Relaxed structures from a DFT study of an N dangling bond (backed by two Si) near the interface of Si3N4 on the polar faces of GaN

They can include metastable forms and reference structures, such as a clean host or a free molecule. Learned potentials proposed many of the starting structures, and made any amorphous part.

A reaction's end (Ga75H22N146Si50, charge +1), relaxed in r2SCAN:
293
Lattice="11.4786 0 0 -0.4415 11.4701 0 -0.2932 -0.2245 23.9293" pbc="T T T"
H 7.239 10.287 0.021
N 10.16 1.236 0.44
N 0.033 6.633 0.549
N 9.181 4.408 0.688
N 6.989 1.968 0.788
N 3.838 2.719 0.841
N 0.759 3.572 0.838
N 6.129 4.984 0.767
N 2.167 8.86 0.823
N 10.537 9.637 0.776
N 4.299 11.097 0.779
N 1.683 0.442 0.869
N 3.052 5.777 0.896
N 8.299 7.355 0.928
N 5.262 8.081 0.887
N 7.414 10.404 1.008
Ga 8.733 2.5 1.254
Ga 9.228 10.972 1.314
Ga 6.531 0.276 1.448
Ga 0.385 1.692 1.367
Ga 5.694 3.173 1.415
Ga 10.944 4.878 1.427
Ga 4.764 6.268 1.419
Ga 1.77 7.042 1.377
Ga 10.127 7.843 1.351
Ga 0.835 10.174 1.383
Ga 3.385 0.908 1.463
Ga 2.574 4.072 1.476
Ga 7.845 5.561 1.467
Ga 3.916 9.342 1.489
Ga 6.996 8.616 1.562
N 0.353 1.738 3.334
N 8.792 2.501 3.264
N 10.964 4.828 3.341
N 10.103 7.843 3.307
N 9.217 10.934 3.289
N 6.529 0.195 3.396
N 3.468 0.946 3.403
N 5.65 3.257 3.368
N 2.566 4.002 3.409
N 7.871 5.545 3.381
N 4.807 6.312 3.38
N 1.691 7.086 3.35
N 3.906 9.361 3.404
N 0.813 10.123 3.351
N 6.997 8.607 3.461
Ga 1.677 0.447 3.995
Ga 10.085 1.231 3.99
Ga 7.009 1.992 3.964
Ga 3.899 2.731 4.034
Ga 0.797 3.506 4.005
Ga 9.206 4.262 3.986
Ga 6.099 5.025 4.022
Ga 3.02 5.804 3.995
Ga -0.058 6.598 4.02
Ga 8.348 7.331 4.018
Ga 2.121 8.861 4.022
Ga 10.526 9.643 3.973
Ga 7.452 10.423 4.004
Ga 5.224 8.082 4.058
Ga 4.341 11.153 4.055
N 10.089 1.214 5.946
N 7.002 1.98 5.927
N 9.211 4.264 5.931
N 10.526 9.636 5.927
N 7.448 10.405 5.949
N 1.683 0.448 5.959
N 3.895 2.733 5.978
N 0.805 3.499 5.954
N 6.109 5.025 5.959
N 3.017 5.795 5.951
N -0.068 6.572 5.96
N 8.34 7.333 5.953
N 5.219 8.085 5.987
N 2.126 8.865 5.966
N 4.335 11.15 5.992
Ga 6.553 0.198 6.592
Ga 3.442 0.953 6.626
Ga 0.371 1.719 6.628
Ga 8.761 2.48 6.586
Ga 5.668 3.236 6.592
Ga 2.57 4.012 6.606
Ga 10.975 4.778 6.592
Ga 7.881 5.542 6.564
Ga 4.78 6.291 6.604
Ga 1.707 7.076 6.597
Ga 10.1 7.867 6.6
Ga 7 8.614 6.57
Ga 3.89 9.364 6.614
Ga 0.803 10.14 6.62
Ga 9.211 10.901 6.604
N 6.537 0.181 8.543
N 8.757 2.478 8.533
N 5.657 3.228 8.54
N 10.989 4.774 8.541
N 7.877 5.548 8.499
N 4.783 6.273 8.549
N 1.714 7.072 8.538
N 10.108 7.885 8.545
N 6.991 8.607 8.507
N 3.441 0.95 8.581
N 0.379 1.711 8.595
N 2.57 4.003 8.563
N 3.888 9.346 8.553
N 0.813 10.133 8.584
N 9.21 10.89 8.554
Ga 9.202 4.279 9.129
Ga -0.059 6.582 9.139
Ga 8.331 7.34 9.114
Ga 5.232 8.07 9.135
Ga 10.076 1.199 9.208
Ga 6.987 1.962 9.17
Ga 3.891 2.733 9.215
Ga 0.823 3.494 9.243
Ga 6.128 5.004 9.156
Ga 3.01 5.785 9.199
Ga 2.128 8.846 9.218
Ga 7.435 10.383 9.171
Ga 4.32 11.13 9.187
Ga 1.697 0.427 9.281
Ga 10.539 9.664 9.278
N 9.198 4.309 11.048
N 8.342 7.358 11.029
N 10.05 1.191 11.141
N 6.975 1.943 11.122
N 6.144 4.97 11.117
N -0.058 6.604 11.063
N 5.24 8.026 11.072
N 7.406 10.372 11.11
N 4.281 11.079 11.132
N 3.888 2.736 11.177
N 0.822 3.503 11.245
N 3.008 5.781 11.155
N 2.143 8.812 11.178
N 1.704 0.408 11.256
N 10.555 9.708 11.288
Ga 6.491 0.144 11.714
Ga 8.757 2.506 11.699
Ga 5.666 3.194 11.747
Ga 10.951 4.837 11.652
Ga 7.885 5.602 11.711
Ga 4.805 6.238 11.696
Ga 10.092 7.879 11.71
Ga 6.998 8.583 11.686
Ga 3.93 9.266 11.735
Ga 1.673 7.033 11.81
Ga 3.472 0.936 11.877
Ga 0.325 1.677 11.859
Ga 2.598 4.024 11.901
Ga 9.103 10.928 11.917
Ga 0.911 10.085 11.982
H 3.674 1.074 13.443
H 0.218 1.533 13.402
N 8.838 2.979 13.495
N 6.237 0.12 13.569
N 10.81 5.191 13.611
N 8.119 5.799 13.632
N 5.016 6.096 13.61
N 10.009 7.799 13.616
N 6.972 8.248 13.569
N 4.065 8.676 13.741
N 2.964 4.28 13.812
N 1.42 7.1 13.75
N 8.611 11.014 13.786
N 5.584 3.146 13.893
H 6.567 3.426 14.015
H 0.001 4.519 14.02
N 1.56 9.783 13.961
Si 9.176 4.574 14.068
H 4.265 9.61 14.13
Si 8.404 7.445 14.153
Si 5.501 7.619 14.195
Si -0.212 6.826 14.274
Si 4.578 4.644 14.37
H 9.366 10.705 14.41
H 0.467 2.65 14.47
Si 2.396 8.327 14.479
Si 5.708 1.374 14.614
Si 7.145 11.253 14.596
Si 8.736 2.365 15.097
N 0.569 3.403 15.159
Si 2.161 3.944 15.293
Si 0.906 10.573 15.261
N 7.336 1.439 15.368
N 1.532 0.785 15.506
N 9.143 4.023 15.683
N 10.698 10.6 15.708
N 8.482 7.907 15.848
N 4.692 0.513 15.893
N 3.339 2.772 15.863
N 5.719 7.68 15.905
N 6.627 10.236 15.902
N 10.131 1.811 15.999
N -0.405 6.788 16.02
N 4.661 4.854 16.096
H 6.784 5.367 16.131
Si 10.658 3.445 16.208
H 7.456 5.059 16.161
N 2.832 8.035 16.172
Si -0.108 0.759 16.285
Si 3.031 1.179 16.255
N 1.935 5.289 16.407
Si 7.059 8.65 16.424
Si 9.788 7.582 16.904
Si 4.404 7.939 16.902
N 1.323 10.021 16.907
Si 5.309 10.896 16.889
Si 4.527 3.371 16.999
H 6.419 2.093 17.095
Si 3.423 5.427 17.217
Si 0.478 5.776 17.166
Si -0.326 10.175 17.323
N 4.27 9.601 17.504
N 11.08 4.252 17.62
Si 2.542 9.172 17.617
N 5.676 2.383 17.736
N 2.602 1.362 17.913
N -0.1 0.296 18.029
H 6.742 6.154 17.977
N 10.318 8.906 17.961
N 9.391 6.459 18.121
N 4.067 6.718 18.111
N 7.097 8.8 18.149
N 6.856 0.147 18.18
N 3.473 4.021 18.204
H 1.967 0.656 18.264
N 0.606 6.762 18.605
H 8.758 2.141 18.662
Si 7.925 6.013 18.822
Si 2.666 2.732 18.94
Si 7.38 10.384 18.885
Si 10.052 3.909 19.045
N 9.664 2.22 19.117
Si 5.905 1.283 19.164
N 8.346 4.436 19.338
N 2.129 8.856 19.345
Si 10.382 0.694 19.417
Si 10.565 6.533 19.39
N 8.986 10.69 19.507
Si 10.114 9.313 19.649
Si 6.523 8.144 19.716
Si 4.288 6.293 19.833
Si 1.613 7.277 19.949
N 4.981 -0.065 19.956
N 1.301 3.031 19.974
N 3.825 2.303 20.107
N 10.93 4.989 20.083
N 5.431 4.912 20.17
N 2.574 5.871 20.279
N 7.521 6.891 20.285
N 4.912 7.937 20.272
N 6.652 9.771 20.323
N 6.399 2.482 20.375
Si 7.118 4.043 20.445
N 9.907 7.793 20.35
N 2.147 0.328 20.504
Si 1.127 4.661 20.616
N -0.018 9.891 20.609
Si 1.728 10.072 20.586
Si 3.778 0.746 20.796
Si 4.893 3.379 20.759
Si 4.793 9.743 20.81
N 10.993 0.939 21.142
Si 1.13 1.598 21.06
H -0.38 10.702 21.13
Si 8.7 7.396 21.507
H 0.176 8.247 21.538
N 0.702 7.373 21.567
N 3.143 9.883 21.682
Si 7.267 10.118 21.924
N 8.359 0.309 22.144
N 7.363 4.309 22.18
N 0.781 4.835 22.328
N 8.218 8.778 22.345
N 4.51 3.646 22.416
N 9.551 6.035 22.375
N 5.535 10.159 22.408
H 7.562 0.847 22.505
N 4.079 0.947 22.471
Si 9.804 1.268 22.502
N 1.674 2.299 22.546
N 10.123 3.043 22.52
H 5.491 6.125 22.568
Si -0.161 6.242 22.662
Si 8.969 4.403 22.845
Si 5.787 4.728 22.949
Si 0.377 3.355 23.047
Si 4.055 10.835 22.962
Si 3.43 2.409 23.052
H 1.931 8.628 23.73
H 10.162 9.394 23.685
H 7.946 7.28 23.848
H 5.01 7.91 23.797

A reaction's end (Ga75H22N146Si50, charge +1), relaxed in r2SCAN:
293
Lattice="11.4786 0 0 -0.4415 11.4701 0 -0.2932 -0.2245 23.9293" pbc="T T T"
H 7.247 10.297 0.026
N 10.163 1.23 0.447
N 0.038 6.629 0.548
N 9.187 4.404 0.69
N 1.689 0.432 0.838
N 6.995 1.965 0.795
N 3.844 2.713 0.842
N 0.766 3.564 0.843
N 6.133 4.979 0.765
N 2.17 8.857 0.833
N 10.542 9.635 0.785
N 4.305 11.09 0.785
N 3.06 5.776 0.863
N 8.306 7.354 0.93
N 5.267 8.078 0.895
N 7.42 10.403 1.014
Ga 8.739 2.498 1.256
Ga 9.235 10.97 1.321
Ga 0.407 1.676 1.364
Ga 5.696 3.17 1.413
Ga 10.954 4.873 1.425
Ga 4.753 6.262 1.417
Ga 1.789 7.03 1.37
Ga 10.137 7.84 1.352
Ga 0.844 10.183 1.388
Ga 6.533 0.274 1.451
Ga 3.373 0.9 1.459
Ga 2.587 4.087 1.469
Ga 7.847 5.56 1.464
Ga 3.919 9.337 1.496
Ga 7 8.613 1.562
N 0.357 1.741 3.339
N 8.797 2.505 3.271
N 10.968 4.833 3.343
N 10.107 7.847 3.312
N 9.221 10.938 3.299
N 6.534 0.197 3.402
N 3.474 0.948 3.407
N 5.655 3.261 3.371
N 2.571 4.003 3.409
N 7.875 5.549 3.382
N 4.815 6.317 3.386
N 1.693 7.09 3.353
N 3.91 9.364 3.414
N 0.816 10.124 3.362
N 7.003 8.612 3.465
Ga 1.682 0.45 3.989
Ga 10.092 1.237 3.991
Ga 7.013 1.996 3.959
Ga 3.901 2.734 4.027
Ga 0.804 3.509 3.998
Ga 9.211 4.268 3.983
Ga 6.102 5.03 4.02
Ga 3.024 5.807 3.984
Ga -0.051 6.603 4.017
Ga 8.352 7.335 4.017
Ga 2.122 8.863 4.022
Ga 10.532 9.647 3.976
Ga 7.457 10.427 4.006
Ga 5.229 8.084 4.058
Ga 4.344 11.157 4.055
N 7.006 1.987 5.93
N 9.214 4.276 5.936
N 3.019 5.807 5.949
N 10.529 9.648 5.938
N 1.686 0.458 5.962
N 10.093 1.224 5.956
N 3.899 2.744 5.978
N 0.808 3.511 5.955
N 6.113 5.034 5.963
N -0.068 6.584 5.965
N 8.343 7.345 5.959
N 5.225 8.097 5.993
N 2.128 8.877 5.973
N 7.453 10.414 5.959
N 4.34 11.16 6
Ga 6.558 0.208 6.592
Ga 3.444 0.966 6.618
Ga 0.379 1.733 6.62
Ga 8.762 2.492 6.579
Ga 5.671 3.243 6.584
Ga 2.575 4.025 6.596
Ga 10.979 4.791 6.587
Ga 7.883 5.555 6.56
Ga 4.78 6.302 6.595
Ga 1.71 7.087 6.593
Ga 10.102 7.879 6.599
Ga 7.003 8.625 6.573
Ga 3.892 9.372 6.609
Ga 0.808 10.153 6.619
Ga 9.215 10.912 6.605
N 8.756 2.496 8.535
N 5.662 3.236 8.538
N 10.991 4.794 8.544
N 7.877 5.569 8.503
N 4.782 6.293 8.544
N 1.712 7.092 8.539
N 6.994 8.627 8.522
N 6.544 0.193 8.557
N 3.442 0.968 8.577
N 0.389 1.73 8.598
N 2.574 4.022 8.558
N 10.106 7.907 8.554
N 3.888 9.358 8.553
N 0.815 10.153 8.597
N 9.214 10.91 8.569
Ga 9.204 4.299 9.112
Ga 6.119 5.018 9.138
Ga -0.058 6.604 9.138
Ga 8.333 7.358 9.117
Ga 5.23 8.084 9.134
Ga 10.086 1.229 9.184
Ga 6.988 1.978 9.173
Ga 3.892 2.753 9.207
Ga 0.831 3.516 9.235
Ga 3.008 5.803 9.193
Ga 2.13 8.862 9.219
Ga 7.442 10.399 9.176
Ga 4.315 11.143 9.167
Ga 1.705 0.447 9.283
Ga 10.544 9.682 9.277
N 9.196 4.336 11.04
N 8.342 7.379 11.044
N 10.064 1.244 11.127
N 6.983 1.957 11.144
N 6.126 4.984 11.091
N 2.998 5.806 11.144
N -0.068 6.641 11.067
N 5.242 8.049 11.079
N 4.273 11.096 11.11
N 3.887 2.76 11.168
N 0.822 3.532 11.24
N 2.14 8.836 11.182
N 7.431 10.395 11.151
N 1.72 0.437 11.282
N 10.554 9.745 11.325
Ga 10.955 4.868 11.638
Ga 6.475 0.153 11.701
Ga 8.763 2.556 11.671
Ga 7.857 5.606 11.665
Ga 4.79 6.251 11.694
Ga 10.092 7.907 11.732
Ga 6.991 8.595 11.688
Ga 3.925 9.286 11.741
Ga 3.498 0.971 11.85
Ga 5.662 3.218 11.757
Ga 1.672 7.054 11.813
Ga 0.345 1.719 11.853
Ga 2.597 4.056 11.917
Ga 9.128 11.004 11.851
Ga 0.928 10.111 12.008
H 0.187 1.54 13.393
N 6.102 -0.037 13.534
H 3.862 1.147 13.453
N 8.928 2.943 13.524
N 10.781 5.204 13.588
N 8.054 5.737 13.592
N 5.008 6.099 13.597
N 6.98 8.276 13.599
N 1.388 7.13 13.74
N 9.971 7.822 13.662
N 4.048 8.681 13.746
N 5.573 3.133 13.841
N 2.947 4.272 13.796
N 9.028 -0.003 13.925
H -0.016 4.541 13.993
Si 9.152 4.558 14.044
N 1.555 9.816 13.965
H 6.548 3.366 14.057
Si 8.374 7.364 14.05
H 4.254 9.621 14.12
Si 5.473 7.609 14.184
Si 4.557 4.637 14.343
Si -0.221 6.832 14.273
H 0.423 2.681 14.441
Si 5.549 1.308 14.526
Si 2.37 8.338 14.485
H 9.327 10.971 14.472
Si 6.959 11.189 14.602
Si 8.834 1.709 14.687
N 0.537 3.42 15.143
N 7.24 1.38 15.246
Si 2.173 3.9 15.262
Si 0.876 10.602 15.252
N 1.497 0.809 15.503
N 9.259 4.437 15.722
N 10.649 10.645 15.684
N 3.361 2.724 15.838
N 4.645 0.44 15.891
N 10.073 1.857 15.916
N 5.678 7.638 15.904
N 8.385 7.617 15.911
N 6.616 10.178 15.919
N -0.346 6.792 16.027
N 4.729 4.811 16.078
Si 10.616 3.48 16.176
H 8.001 6.704 16.205
N 2.789 8.037 16.174
Si -0.127 0.813 16.287
Si 3.006 1.165 16.274
H 8.425 4.263 16.27
N 1.971 5.244 16.401
Si 6.968 8.61 16.463
Si 4.353 7.914 16.906
N 1.279 10.03 16.896
Si 5.264 10.87 16.92
H 6.415 2.017 17.047
Si 4.541 3.316 16.968
Si 9.892 7.538 16.958
Si 3.469 5.372 17.203
Si 0.528 5.733 17.174
Si -0.369 10.208 17.305
N 4.249 9.569 17.52
N -0.38 4.189 17.627
Si 2.503 9.171 17.604
N 5.702 2.341 17.706
H 6.867 6.029 17.831
N 2.59 1.337 17.923
N 10.284 8.92 17.93
N -0.152 0.321 18.007
N 9.429 6.424 18.132
N 4.079 6.679 18.1
N 6.847 0.109 18.171
N 3.511 3.981 18.192
N 7.087 8.757 18.155
H 2.05 0.597 18.344
N 0.617 6.746 18.598
H 8.687 2.151 18.833
Si 7.958 5.977 18.829
Si 2.686 2.712 18.936
Si 7.37 10.36 18.889
N 9.655 2.202 19.133
Si 10.088 3.874 19.066
Si 5.897 1.268 19.156
N 8.373 4.408 19.347
N 2.119 8.845 19.336
Si 10.367 0.679 19.433
Si 10.597 6.5 19.418
N 8.98 10.666 19.504
Si 6.506 8.115 19.737
Si 10.107 9.292 19.657
Si 4.291 6.26 19.83
N 4.979 -0.089 19.952
N 1.325 3.016 19.977
Si 1.626 7.262 19.951
N 3.854 2.27 20.092
N 10.955 4.961 20.091
N 5.443 4.887 20.16
N 2.581 5.849 20.275
N 7.509 6.854 20.257
N 9.909 7.769 20.335
N 4.899 7.91 20.275
N 6.648 9.743 20.322
N 6.42 2.459 20.366
Si 7.128 4.022 20.45
N 2.149 0.313 20.509
Si 1.151 4.64 20.632
N -0.021 9.887 20.584
Si 1.725 10.058 20.586
Si 3.784 0.722 20.802
Si 4.91 3.353 20.755
Si 4.781 9.726 20.813
N 10.998 0.921 21.145
Si 1.138 1.587 21.066
H -0.38 10.702 21.103
Si 8.705 7.368 21.491
H 0.175 8.222 21.522
N 0.715 7.357 21.559
N 3.139 9.868 21.681
Si 7.262 10.093 21.927
N 8.367 0.283 22.147
N 7.371 4.295 22.18
N 0.79 4.823 22.335
N 8.208 8.744 22.326
N 4.52 3.628 22.407
N 9.558 6.019 22.365
N 5.531 10.139 22.407
H 7.567 0.823 22.501
N 4.085 0.933 22.474
Si 9.809 1.252 22.514
N 1.683 2.293 22.545
N 10.13 3.028 22.522
H 5.498 6.111 22.558
Si -0.15 6.23 22.663
Si 8.977 4.388 22.847
Si 5.789 4.716 22.948
Si 4.054 10.822 22.969
Si 3.434 2.398 23.054
Si 0.388 3.345 23.053
H 1.936 8.63 23.741
H 10.178 9.396 23.693
H 7.955 7.281 23.849
H 5.012 7.908 23.805

A reaction's end (Ga75H22N146Si50, charge +1), relaxed in r2SCAN:
293
Lattice="11.4786 0 0 -0.4415 11.4701 0 -0.2932 -0.2245 23.9293" pbc="T T T"
H 7.24 10.287 0.021
N 10.16 1.236 0.44
N 0.033 6.633 0.549
N 9.181 4.408 0.687
N 6.989 1.968 0.788
N 3.838 2.719 0.841
N 0.759 3.571 0.838
N 6.129 4.984 0.767
N 2.167 8.859 0.823
N 10.537 9.637 0.776
N 4.299 11.097 0.779
N 1.683 0.442 0.869
N 3.052 5.777 0.896
N 8.299 7.355 0.928
N 5.262 8.081 0.887
N 7.414 10.404 1.008
Ga 8.733 2.501 1.254
Ga 9.228 10.972 1.314
Ga 6.531 0.275 1.448
Ga 0.385 1.692 1.367
Ga 5.694 3.173 1.414
Ga 10.945 4.877 1.427
Ga 4.764 6.268 1.418
Ga 1.771 7.042 1.377
Ga 10.127 7.843 1.351
Ga 0.835 10.174 1.383
Ga 3.385 0.908 1.463
Ga 2.575 4.072 1.476
Ga 7.845 5.561 1.467
Ga 3.917 9.341 1.489
Ga 6.996 8.616 1.561
N 0.353 1.738 3.334
N 8.792 2.501 3.264
N 10.964 4.828 3.341
N 10.104 7.843 3.307
N 9.217 10.934 3.289
N 6.529 0.195 3.395
N 3.468 0.946 3.403
N 5.65 3.256 3.368
N 2.566 4.001 3.409
N 7.871 5.545 3.38
N 4.807 6.312 3.38
N 1.691 7.086 3.35
N 3.906 9.361 3.404
N 0.813 10.123 3.351
N 6.997 8.607 3.46
Ga 1.677 0.447 3.995
Ga 10.085 1.231 3.99
Ga 7.01 1.992 3.963
Ga 3.899 2.731 4.033
Ga 0.797 3.506 4.004
Ga 9.206 4.262 3.985
Ga 6.099 5.025 4.022
Ga 3.021 5.804 3.995
Ga -0.058 6.598 4.019
Ga 8.348 7.33 4.018
Ga 2.121 8.861 4.022
Ga 10.526 9.643 3.973
Ga 7.452 10.423 4.004
Ga 5.224 8.082 4.058
Ga 4.341 11.152 4.054
N 10.089 1.214 5.946
N 7.002 1.98 5.927
N 9.211 4.264 5.931
N 10.526 9.636 5.926
N 7.448 10.405 5.949
N 1.683 0.448 5.959
N 3.895 2.733 5.978
N 0.805 3.499 5.953
N 6.109 5.025 5.959
N 3.017 5.794 5.951
N -0.068 6.572 5.96
N 8.34 7.333 5.953
N 5.219 8.085 5.987
N 2.126 8.865 5.966
N 4.335 11.15 5.991
Ga 6.553 0.198 6.592
Ga 3.441 0.953 6.626
Ga 0.371 1.719 6.627
Ga 8.761 2.48 6.586
Ga 5.668 3.236 6.592
Ga 2.57 4.012 6.606
Ga 10.975 4.778 6.592
Ga 7.881 5.542 6.564
Ga 4.78 6.29 6.604
Ga 1.707 7.076 6.597
Ga 10.1 7.867 6.599
Ga 7 8.614 6.57
Ga 3.89 9.364 6.614
Ga 0.803 10.14 6.62
Ga 9.211 10.9 6.604
N 6.536 0.181 8.542
N 8.757 2.478 8.532
N 5.657 3.228 8.54
N 10.989 4.774 8.54
N 7.876 5.548 8.499
N 4.783 6.273 8.549
N 1.714 7.072 8.538
N 10.107 7.885 8.544
N 6.991 8.607 8.507
N 3.441 0.95 8.581
N 0.379 1.711 8.595
N 2.57 4.003 8.563
N 3.888 9.346 8.553
N 0.813 10.133 8.584
N 9.21 10.89 8.554
Ga 9.202 4.279 9.128
Ga -0.059 6.582 9.139
Ga 8.33 7.34 9.114
Ga 5.232 8.07 9.135
Ga 10.076 1.199 9.208
Ga 6.987 1.962 9.17
Ga 3.891 2.733 9.215
Ga 0.823 3.494 9.242
Ga 6.127 5.003 9.156
Ga 3.01 5.785 9.199
Ga 2.128 8.846 9.217
Ga 7.435 10.383 9.171
Ga 4.32 11.13 9.186
Ga 1.697 0.427 9.28
Ga 10.539 9.664 9.277
N 9.198 4.309 11.048
N 8.342 7.358 11.029
N 10.05 1.191 11.14
N 6.974 1.943 11.122
N 6.144 4.969 11.117
N -0.058 6.604 11.063
N 5.24 8.026 11.072
N 7.406 10.372 11.11
N 4.28 11.079 11.132
N 3.888 2.736 11.177
N 0.822 3.503 11.245
N 3.008 5.781 11.155
N 2.143 8.812 11.178
N 1.704 0.408 11.256
N 10.555 9.708 11.287
Ga 6.49 0.144 11.714
Ga 8.756 2.506 11.699
Ga 5.666 3.194 11.747
Ga 10.951 4.837 11.652
Ga 7.885 5.602 11.71
Ga 4.804 6.238 11.696
Ga 10.092 7.879 11.71
Ga 6.998 8.583 11.686
Ga 3.93 9.266 11.735
Ga 1.673 7.033 11.809
Ga 3.471 0.936 11.876
Ga 0.324 1.677 11.858
Ga 2.598 4.024 11.901
Ga 9.103 10.928 11.916
Ga 0.91 10.085 11.982
H 3.672 1.073 13.442
H 0.217 1.535 13.402
N 8.839 2.98 13.495
N 6.237 0.119 13.569
N 10.81 5.191 13.611
N 8.12 5.799 13.632
N 5.017 6.096 13.61
N 10.01 7.799 13.615
N 6.972 8.247 13.569
N 4.065 8.675 13.741
N 2.965 4.28 13.812
N 1.42 7.1 13.75
N 8.611 11.014 13.786
N 5.585 3.146 13.892
H 6.568 3.427 14.016
H 0.001 4.52 14.02
N 1.561 9.784 13.961
Si 9.176 4.574 14.069
H 4.266 9.61 14.13
Si 8.405 7.445 14.153
Si 5.502 7.619 14.195
Si -0.211 6.827 14.273
Si 4.579 4.643 14.37
H 9.367 10.706 14.409
H 0.469 2.65 14.469
Si 2.396 8.328 14.479
Si 5.708 1.374 14.613
Si 7.146 11.253 14.596
Si 8.736 2.366 15.097
N 0.569 3.404 15.159
Si 2.162 3.944 15.293
Si 0.907 10.574 15.261
N 7.337 1.439 15.368
N 1.532 0.785 15.506
N 9.142 4.024 15.683
N 10.698 10.601 15.708
N 8.482 7.907 15.848
N 4.692 0.512 15.893
N 3.34 2.772 15.862
N 5.719 7.68 15.904
N 6.628 10.236 15.901
N 10.131 1.812 15.999
N -0.404 6.789 16.02
N 4.661 4.854 16.095
H 6.778 5.366 16.13
Si 10.658 3.446 16.207
H 7.454 5.064 16.155
N 2.832 8.035 16.172
Si -0.108 0.759 16.285
Si 3.031 1.179 16.255
N 1.935 5.289 16.407
Si 7.059 8.649 16.424
Si 9.788 7.582 16.904
Si 4.405 7.938 16.901
N 1.323 10.021 16.907
Si 5.31 10.895 16.888
Si 4.527 3.37 16.998
H 6.419 2.093 17.094
Si 3.424 5.427 17.217
Si 0.478 5.776 17.166
Si -0.326 10.176 17.323
N 4.27 9.601 17.504
N 11.08 4.253 17.619
Si 2.542 9.172 17.617
N 5.676 2.382 17.735
N 2.603 1.362 17.913
N -0.1 0.296 18.029
H 6.743 6.153 17.975
N 10.318 8.906 17.961
N 9.391 6.459 18.12
N 4.068 6.718 18.11
N 7.098 8.799 18.148
N 6.857 0.146 18.18
N 3.474 4.021 18.204
H 1.971 0.654 18.266
N 0.606 6.762 18.605
H 8.759 2.14 18.661
Si 7.926 6.012 18.822
Si 2.666 2.732 18.939
Si 7.38 10.384 18.884
Si 10.052 3.909 19.044
N 9.664 2.22 19.117
Si 5.906 1.282 19.163
N 8.346 4.435 19.337
N 2.13 8.856 19.345
Si 10.382 0.694 19.417
Si 10.565 6.533 19.39
N 8.987 10.689 19.507
Si 10.114 9.314 19.649
Si 6.523 8.144 19.715
Si 4.289 6.293 19.833
Si 1.614 7.277 19.949
N 4.981 -0.064 19.956
N 1.301 3.031 19.973
N 3.823 2.304 20.109
N 10.93 4.989 20.083
N 5.431 4.912 20.17
N 2.575 5.871 20.278
N 7.521 6.89 20.284
N 9.907 7.793 20.35
N 4.913 7.937 20.271
N 6.652 9.771 20.323
N 6.398 2.482 20.374
Si 7.118 4.043 20.444
N 2.147 0.328 20.504
Si 1.127 4.661 20.616
N -0.017 9.891 20.609
Si 1.728 10.072 20.585
Si 3.779 0.746 20.795
Si 4.894 3.379 20.759
Si 4.794 9.744 20.809
N 10.993 0.939 21.142
Si 1.13 1.598 21.06
H -0.379 10.701 21.131
Si 8.701 7.396 21.506
H 0.176 8.246 21.538
N 0.703 7.373 21.567
N 3.143 9.883 21.681
Si 7.267 10.118 21.924
N 8.36 0.309 22.144
N 7.364 4.309 22.179
N 0.781 4.834 22.328
N 8.218 8.778 22.345
N 4.511 3.646 22.416
N 9.551 6.035 22.375
N 5.535 10.159 22.408
H 7.562 0.846 22.507
N 4.08 0.947 22.471
Si 9.804 1.268 22.502
N 1.674 2.299 22.546
N 10.124 3.043 22.52
H 5.492 6.125 22.568
Si -0.161 6.242 22.662
Si 8.969 4.403 22.845
Si 5.787 4.728 22.949
Si 0.377 3.355 23.046
Si 4.056 10.834 22.962
Si 3.43 2.409 23.051
H 1.931 8.628 23.73
H 10.163 9.394 23.685
H 7.946 7.28 23.847
H 5.011 7.91 23.796
